Relaxed crystal structures

Tl3(SeO4)F (P-43m), relaxed in HSE06:
{"group": "P-43m", "cell": {"a": 5.768}, "sites": [["Tl", "3c", 0, 0.5, 0.5], ["Se", "1a", 0, 0, 0], ["O", "4e", 0.1645, 0.1645, 0.1645], ["F", "1b", 0.5, 0.5, 0.5]]}

LuOF (R-3m), relaxed in HSE06:
{"group": "R-3m", "cell": {"a": 3.734, "c": 18.67}, "sites": [["Lu", "6c", 0, 0, 0.2408], ["O", "6c", 0, 0, 0.1214], ["F", "6c", 0, 0, 0.3695]]}

Bi2TaO5F (Cm), relaxed in HSE06:
{"group": "Cm", "cell": {"a": 5.493, "b": 5.457, "c": 8.759, "beta": 107.05}, "sites": [["Ta", "2a", 0.035, 0, 0.01], ["O", "4b", 0.2577, 0.254, -0.0177], ["O", "2a", 0.1223, 0, 0.236], ["F", "2a", 0.8992, 0, 0.754], ["Bi", "2a", 0.4092, 0, 0.6514], ["Bi", "2a", 0.8, 0, 0.3513], ["O", "4b", 0.5688, 0.2533, 0.5088]]}

Bi2HfO4F2 (I4/mmm), relaxed in HSE06:
{"group": "I4/mmm", "cell": {"a": 3.653, "c": 17.77}, "sites": [["Bi", "4e", 0, 0, 0.3558], ["Hf", "2a", 0, 0, 0], ["O", "8g", 0, 0.5, 0.0699], ["F", "4e", 0, 0, 0.1946]]}

BiHfO3F (Pc), relaxed in HSE06:
{"group": "Pc", "cell": {"a": 5.423, "b": 5.702, "c": 5.516, "beta": 96.07}, "sites": [["Hf", "2a", 0.25, 0.8347, 0.25], ["Bi", "2a", 0.712, 0.2636, 0.1981], ["O", "2a", 0.0329, 0.0714, 0.0143], ["O", "2a", 0.4813, 0.9548, -0.006], ["O", "2a", 0.504, 0.4134, -0.1188], ["F", "2a", 1.0101, 0.5799, 0.1083]]}

LuHfO3F (Pc), relaxed in HSE06:
{"group": "Pc", "cell": {"a": 5.215, "b": 5.297, "c": 5.22, "beta": 90.8}, "sites": [["Hf", "2a", 0.26, 0.7933, 0.25], ["Lu", "2a", 0.7002, 0.2628, 0.235], ["O", "2a", 0.0362, 0.0892, 0.0505], ["O", "2a", 0.5005, 0.9852, -0.0084], ["O", "2a", 0.4292, 0.4874, -0.0158], ["F", "2a", 0.9214, 0.6055, 0.1134]]}

LuBi2O4F (I-4m2), relaxed in HSE06:
{"group": "I-4m2", "cell": {"a": 3.84, "c": 17.585}, "sites": [["Lu", "2a", 0, 0, 0], ["Bi", "4e", 0, 0, 0.3598], ["F", "2c", 0, 0.5, 0.25], ["O", "4f", 0, 0.5, 0.0748], ["O", "4f", 0, 0.5, 0.9207]]}

BiOF (Pnma), relaxed in HSE06:
{"group": "Pnma", "cell": {"a": 6.348, "b": 3.765, "c": 7.503}, "sites": [["Bi", "4c", 0.2159, 0.25, 0.0815], ["O", "4c", 0.8693, 0.25, 0.058], ["F", "4c", 0.4386, 0.25, 0.8396]]}

BiHfO3F (P4/nmm), relaxed in HSE06:
{"group": "P4/nmm", "origin": 2, "cell": {"a": 3.626, "c": 11.453}, "sites": [["Bi", "2c", 0.25, 0.25, 0.3346], ["Hf", "2c", 0.25, 0.25, 0.8904], ["O", "2a", 0.75, 0.25, 0], ["O", "4f", 0.75, 0.25, 0.2186], ["F", "2c", 0.25, 0.25, 0.5873]]}

Lu3O4F (R-3m), relaxed in PBE:
{"group": "R-3m", "cell": {"a": 3.687, "c": 27.79}, "sites": [["Lu", "3a", 0, 0, 0], ["Lu", "6c", 0, 0, 0.2249], ["O", "6c", 0, 0, 0.3004], ["O", "6c", 0, 0, 0.1024], ["F", "3b", 0, 0, 0.5]]}

LuHfO3F (P21), relaxed in HSE06:
{"group": "P2_1", "cell": {"a": 5.369, "b": 5.196, "c": 5.141, "beta": 92.45}, "sites": [["Hf", "2a", 0.0148, 0.25, 0.2835], ["Lu", "2a", 0.5418, 0.2344, 0.7171], ["F", "2a", 0.3712, 0.1235, 0.0864], ["O", "2a", 0.8803, 0.0856, 0.9484], ["O", "2a", 0.2307, -0.0104, 0.5334], ["O", "2a", 0.7485, -0.0106, 0.4612]]}

LuHfO3F (P21), relaxed in HSE06:
{"group": "P2_1", "cell": {"a": 5.253, "b": 5.27, "c": 5.398, "beta": 99.25}, "sites": [["Hf", "2a", 0.2842, 0.04, 0.9744], ["Lu", "2a", 0.7051, 0.9797, 0.5547], ["O", "2a", 0.0547, 0.3281, 0.0806], ["F", "2a", 0.9143, 0.6501, 0.4133], ["O", "2a", 0.4628, 0.7714, 0.2272], ["O", "2a", 0.5518, 0.2577, 0.2546]]}

LuHfO3F (P-1), relaxed in HSE06:
{"group": "P-1", "cell": {"a": 5.309, "b": 5.342, "c": 5.361, "alpha": 90.44, "beta": 101.58, "gamma": 87.99}, "sites": [["Lu", "2i", 0.2929, 0.044, 0.2118], ["Hf", "2i", 0.2883, 0.4838, 0.6959], ["O", "2i", 0.0584, 0.3414, 0.341], ["F", "2i", 0.0712, 0.1648, 0.8266], ["O", "2i", 0.4476, 0.7439, 0.4883], ["O", "2i", 0.4633, 0.7338, 0.9903]]}

Lu2HfO4F2 (P-3m1), relaxed in HSE06:
{"group": "P-3m1", "cell": {"a": 3.678, "c": 9.166}, "sites": [["Hf", "1a", 0, 0, 0], ["Lu", "2d", "1/3", "2/3", 0.3064], ["O", "2d", "1/3", "2/3", 0.0706], ["O", "2c", 0, 0, 0.2413], ["F", "2d", "1/3", "2/3", 0.5771]]}

LuOF (Pnma), relaxed in HSE06:
{"group": "Pnma", "cell": {"a": 6.079, "b": 3.65, "c": 6.419}, "sites": [["Lu", "4c", 0.2147, 0.25, 0.0977], ["O", "4c", 0.8523, 0.25, 0.0833], ["F", "4c", 0.4674, 0.25, 0.8421]]}
